Relaxed surfaces of BIn2GaAs4 (I-4)

Miller indices refer to the conventional cell with roughly a = 5.7 Å, c = 11.3 Å. A slab's termination, or an adsorbate's site, needn't be the most stable one. Unless it was free, the lattice is the bulk crystal's, which may come from another functional.

A (110) slab (12 As, 3 B, 3 Ga and 6 In atoms), relaxed in r2SCAN with the first 8 atoms held:
24
Lattice="6.8458 0 0 -2.0811 6.5218 0 0 0 24.861" pbc="T T F"
As 1.301 3.929 11.208
In 3.423 0 11.535
Ga -1.041 3.261 11.535
As 5.88 0.827 11.861
As 4.79 4.407 13.456
B 0 0 13.554
In 2.382 3.261 13.554
As 2.022 0.619 13.653
As 5.878 0.595 7.002
As 1.647 3.987 7.637
In -0.773 3.024 7.842
Ga 1.723 6.403 7.926
As 2.371 1.151 9.404
In 6.799 0.023 9.47
B 2.369 3.273 9.496
As 4.388 3.909 9.617
As 5.735 0.687 15.2
Ga 3.414 0.008 15.632
In 5.775 3.26 15.644
As 1.417 4.079 15.91
B 2.729 3.089 17.083
In -1.762 6.314 17.227
As 2.618 1.126 17.706
As 4.461 3.788 17.907

A (100) slab (16 As, 4 B, 4 Ga and 8 In atoms), relaxed in r2SCAN:
32
Lattice="5.7113 0 0 0 11.0556 0 0 0 26.3633" pbc="T T F"
As 2.184 8.963 7.193
As 3.702 7.024 7.665
Ga 0.587 3.423 8.596
In 0.13 8.217 8.742
In 2.579 10.6 9.18
B 3.154 6.031 9.328
As 4.15 4.341 9.899
As 0.978 1.286 10.325
As 1.606 6.772 10.359
As 4.585 9.723 10.617
In 2.816 2.755 11.582
B 0.049 0.007 11.753
Ga 2.89 8.308 11.816
In 5.609 5.448 11.862
As 4.575 1.291 12.931
As 1.26 9.756 12.917
As 1.595 4.228 13.447
As 3.991 6.818 13.432
Ga 5.676 2.78 14.548
In 2.958 10.976 14.502
B 2.807 5.534 14.61
In 0.04 8.283 14.781
As 3.982 4.196 15.747
As 1.25 1.244 16.005
As 1.877 6.814 16.038
As 4.417 9.869 16.465
B 5.413 0.504 17.035
In 0.276 5.073 17.184
In 2.725 2.689 17.621
Ga 2.269 8.951 17.767
As 4.865 1.496 18.698
As 0.672 3.435 19.171

A (102) slab (24 As, 6 B, 6 Ga and 12 In atoms), relaxed in r2SCAN with the first 16 atoms held:
48
Lattice="5.7113 0 0 0 15.8965 0 0 0 24.7554" pbc="T T F"
As 4.584 15.868 11.142
As 4.122 4.205 11.21
In 2.856 1.922 11.336
B 2.856 5.896 11.336
Ga 2.856 9.87 11.336
In 2.856 13.845 11.336
As 3.983 7.688 11.366
As 4.445 11.721 11.627
As 1.728 5.868 13.128
As 1.267 10.101 13.196
In 0 3.844 13.322
In 0 7.819 13.322
B 0 11.793 13.322
Ga 0 15.767 13.322
As 1.127 13.584 13.352
As 1.589 1.721 13.613
As 4.631 4.039 6.98
As 4.284 8.466 7.058
As 4.073 11.717 7.175
As 4.735 15.739 7.456
In 3.217 1.96 7.748
In 3.276 6.139 7.682
B 3.236 10.009 7.879
Ga 3.21 13.889 7.869
Ga 5.628 3.973 9.247
As 1.699 9.978 9.19
As 1.259 14.203 9.242
B 0.005 0.002 9.332
As 1.114 1.797 9.346
In 5.704 7.937 9.306
In 5.676 11.935 9.279
As 1.554 5.809 9.624
As 4.532 11.768 15.086
As 4.084 0.083 15.201
B 2.848 1.797 15.337
In 2.842 9.743 15.35
As 4.001 3.572 15.358
Ga 2.85 5.739 15.352
In 2.766 13.7 15.434
As 4.421 7.629 15.583
B 0.357 7.762 16.724
In 0.382 3.79 16.899
Ga 0.4 11.554 16.904
In 0.365 15.67 16.927
As 2.017 1.781 17.289
As 1.423 6.142 17.343
As 1.296 9.396 17.523
As 1.535 13.482 17.799

A (103) slab (16 As, 4 B, 4 Ga and 8 In atoms), relaxed in r2SCAN with the first 13 atoms held:
32
Lattice="5.7113 0 0 -2.8556 10.1955 0 0 0 26.3304" pbc="T T F"
As 4.445 1.455 10.913
In 2.856 3.595 11.041
As -1.127 5.617 11.244
In 2.856 7.493 11.815
As -1.589 9.756 12.135
B 0 1.195 12.589
As 1.127 2.947 12.967
Ga 0 5.093 13.363
As 1.589 6.852 14.009
In 0 8.991 14.137
As 4.584 0.818 14.341
In 2.856 2.694 14.911
As 4.122 4.957 15.232
As -0.888 6.259 7.608
As 1.618 0.321 7.962
Ga 3.634 4.167 7.981
In 3.236 8.23 8.298
In -0.187 2.188 8.594
As 1.368 4.34 8.997
B 0.103 6.022 9.452
As 1.113 7.815 9.855
Ga -0.123 10.005 10.14
B 2.871 6.537 15.717
As -1.691 8.304 16.177
Ga -0.074 0.267 16.503
As 1.375 2.16 17.031
In -0.107 4.348 17.293
As 1.94 5.998 17.578
In 0.408 8.423 17.865
B 3.021 2.277 18.121
As 4.222 0.642 18.574
As 3.487 4.123 18.903
